Relaxed structures from a DFT study of these cases:
- HfI4 adsorbed on a full inhibitor layer of ethanol (bound by EtOH + OH* → C2H5O* + H2O; 5.9 per nm²) on amorphous HfO2 with 6.7 OH per nm²
- the reaction [C2H5O]* + HfI4 → I* + [C2H5O]HfI3 at a full inhibitor layer of ethanol (bound by EtOH + OH* → C2H5O* + H2O; 5.9 per nm²) on amorphous HfO2 with 6.7 OH per nm²
- the reaction O-H* + HfI4 → O-HfI3* + HI at a full inhibitor layer of ethanol (bound by EtOH + OH* → C2H5O* + H2O; 5.9 per nm²) on amorphous HfO2 with 6.7 OH per nm²
- HfI4 adsorbed on a full inhibitor layer of ethanol (bound by EtOH + OH* → C2H5O* + H2O; 5.9 per nm²), less one molecule per cell, on amorphous HfO2 with 6.7 OH per nm²
- the reaction [C2H5O]* + HfI4 → I* + [C2H5O]HfI3 at a full inhibitor layer of ethanol (bound by EtOH + OH* → C2H5O* + H2O; 5.9 per nm²), less one molecule per cell, on amorphous HfO2 with 6.7 OH per nm²
- the reaction O-H* + HfI4 → O-HfI3* + HI at a full inhibitor layer of ethanol (bound by EtOH + OH* → C2H5O* + H2O; 5.9 per nm²), less one molecule per cell, on amorphous HfO2 with 6.7 OH per nm²

They can include metastable forms and reference structures, such as a clean host or a free molecule. Learned potentials proposed many of the starting structures, and made any amorphous part.

A slab (C10H33Hf28IO62), relaxed in r2SCAN+rVV10 with the first 49 atoms held:
134
Lattice="11.0452 0 0 -0.3012 10.8186 0 0 0 30" pbc="T T F"
H 3.936 6.808 6
O 4.147 7.473 6.655
H 0.503 1.544 7.021
H 2.618 3.776 7.005
O 1.034 0.885 7.479
O 1.971 3.436 7.627
H 6.892 8.544 7.691
O 1.544 9.102 7.87
O 9.528 8.735 8.066
Hf 3.057 7.979 8.209
H 4.377 10.627 8.22
O 2.018 6.307 8.3
O 4.565 9.685 8.312
O 6.901 8.257 8.61
Hf -0.088 9.996 8.559
O 10.165 4.413 8.75
Hf 2.333 1.742 8.914
O 4.261 1.958 8.916
Hf 1.026 4.792 8.981
H 6.879 6.044 8.958
O 9.872 0.572 9.287
O 6.962 5.309 9.578
O 7.571 2.533 9.751
Hf 8.725 8.243 9.782
O 1.72 0.124 9.932
Hf 5.617 9.168 10.042
O 1.548 3.061 10.13
Hf 8.717 4.309 10.109
O 3.958 7.954 10.117
Hf 5.618 2.347 10.356
O 9.403 6.454 10.389
O 10.53 9.066 10.431
O 5.564 0.263 10.567
Hf 8.797 1.012 10.78
O 7.66 9.826 10.836
O 0.983 5.385 10.872
O 5.046 4.194 10.951
O 6.887 7.56 10.973
O 9.74 2.813 11.216
Hf 6.206 5.764 11.69
O 1.466 8.172 11.661
Hf 0.733 10.249 11.7
Hf -0.152 6.857 11.828
Hf 0.517 3.438 11.92
O 7.726 4.499 11.956
O 4.279 2.079 12.061
O 6.846 1.814 12.203
Hf 3.387 7.977 12.179
O 5.192 9.052 12.168
O 9.958 0.185 12.265
O 0.995 1.493 12.357
O 4.188 6.126 12.36
O 2.782 10.191 12.548
Hf 5.158 0.3 12.64
O 10.277 5.041 12.584
Hf 7.39 8.696 12.744
Hf 4.044 3.953 12.834
O 9.407 8.112 12.805
O 2.071 4.021 13.154
O 6.786 6.865 13.469
O 6.72 10.464 13.47
Hf 7.461 3.148 13.586
O 5.799 4.325 13.645
O 0.44 9.913 13.731
O 0.392 6.869 13.903
Hf 10.775 1.074 13.998
O -0.061 3.165 14.2
O 3.016 8.11 14.236
O 8.852 1.766 14.318
O 4.472 0.018 14.537
Hf 10.245 5.155 14.563
O 3.841 2.76 14.837
O 8.274 4.743 14.819
Hf 10.164 8.612 14.759
Hf 2.244 10.084 14.762
O 7.891 8.731 14.869
O 6.5 1.871 14.96
H 5.693 5.022 15.045
Hf 7.876 0.159 15.144
O 1.525 1.232 15.1
Hf 1.876 3.34 15.119
O 3.239 5.195 15.172
Hf 7.479 6.656 15.342
Hf 1.945 6.782 15.34
O 9.591 10.515 15.378
O 9.492 6.837 15.601
O 0.764 5.045 15.789
Hf 4.835 1.437 15.943
O 5.822 5.499 15.937
O 0.994 8.617 15.851
O 6.499 0.097 16.71
O 3.055 10.807 16.688
Hf 4.156 4.879 17.038
H 7.82 3.275 17.11
O 2.488 3.515 17.194
O 2.917 6.641 17.203
H 6.113 10.084 17.21
O 5.157 2.957 17.38
H 2 1.073 17.803
H 2.815 8.599 17.751
C 2.565 0.139 17.869
H 0.666 2.859 17.901
H 1.532 10.144 17.905
I 7.024 7.805 18.014
C 7.434 3.53 18.1
H 0.954 4.59 18.067
H 7.264 4.608 18.138
C 1.426 3.61 18.163
C 2.846 7.627 18.239
C 6.164 2.765 18.397
H 6.384 1.695 18.457
H 0.715 7.495 18.495
H 8.192 3.279 18.847
H 3.767 7.578 18.816
O 4.587 5.249 18.893
C 3.456 0.131 19.095
H 4.115 1.005 19.102
C 1.622 7.421 19.099
H 3.78 10.055 19.117
H 5.733 3.08 19.347
C 1.912 3.383 19.576
H 1.644 6.441 19.581
H 2.359 2.398 19.695
H 2.656 4.13 19.85
H 1.575 8.184 19.881
H 2.859 0.156 20.01
H 5.2 6.764 20.116
C 4.686 5.798 20.179
H 1.067 3.466 20.264
H 3.678 5.987 20.575
H 6.462 4.731 20.779
C 5.445 4.899 21.136
H 4.948 3.934 21.255
H 5.502 5.375 22.118
